Relaxed crystal structures

BaGdFe2O5 (Pmma), relaxed in r2SCAN+U:
{"group": "Pmma", "cell": {"a": 8.117, "b": 3.861, "c": 7.597}, "sites": [["Ba", "2a", 0, 0, 0], ["Gd", "2c", 0, 0, 0.5], ["Fe", "2f", 0.25, 0.5, 0.2529], ["Fe", "2f", 0.25, 0.5, 0.7327], ["O", "2e", 0.25, 0, 0.3115], ["O", "2e", 0.25, 0, 0.6811], ["O", "2f", 0.25, 0.5, 0.0046], ["O", "4j", 0.013, 0.5, 0.3086]]}

Ra4FeO5 (Cmcm), relaxed in r2SCAN+U:
{"group": "Cmcm", "cell": {"a": 4.065, "b": 51.594, "c": 4.104}, "sites": [["Ra", "4c", 0, 0.4441, 0.25], ["Ra", "4c", 0, 0.1122, 0.25], ["Ra", "4c", 0, 0.3328, 0.25], ["Ra", "4c", 0, 0.2224, 0.25], ["Fe", "4c", 0, 0.0203, 0.25], ["O", "4c", 0, 0.9821, 0.25], ["O", "4c", 0, 0.0581, 0.25], ["O", "4c", 0, 0.388, 0.25], ["O", "4c", 0, 0.1672, 0.25], ["O", "4c", 0, 0.2776, 0.25]]}
